Relaxed crystal structures

Fe2(AsO4)Cl (I41/a), relaxed in r2SCAN+U:
{"group": "I4_1/a", "origin": 2, "cell": {"a": 5.486, "c": 15.309}, "sites": [["Fe", "8c", 0, 0, 0], ["As", "4b", 0, 0.25, 0.625], ["O", "16f", 0.0121, 0.0012, 0.6914], ["Cl", "4a", 0, 0.25, 0.125]]}
